Relaxed crystal structures

TiTcCo2 (Fm-3m), relaxed in PBE:
{"group": "Fm-3m", "cell": {"a": 5.955}, "sites": [["Co", "8c", 0.25, 0.25, 0.25], ["Ti", "4a", 0, 0, 0], ["Tc", "4b", 0.5, 0.5, 0.5]]}

TcMnGa2 (Fm-3m), relaxed in PBE:
{"group": "Fm-3m", "cell": {"a": 6.082}, "sites": [["Ga", "8c", 0.25, 0.25, 0.25], ["Tc", "4a", 0, 0, 0], ["Mn", "4b", 0.5, 0.5, 0.5]]}

TcMnBe2 (P4/nmm), relaxed in PBE:
{"group": "P4/nmm", "origin": 2, "cell": {"a": 3.991, "c": 5.389}, "sites": [["Tc", "2c", 0.25, 0.25, 0.2394], ["Mn", "2c", 0.25, 0.25, 0.7497], ["Be", "2a", 0.75, 0.25, 0], ["Be", "2b", 0.75, 0.25, 0.5]]}

TcMnAl2 (Fm-3m), relaxed in PBE:
{"group": "Fm-3m", "cell": {"a": 6.055}, "sites": [["Al", "8c", 0.25, 0.25, 0.25], ["Tc", "4a", 0, 0, 0], ["Mn", "4b", 0.5, 0.5, 0.5]]}
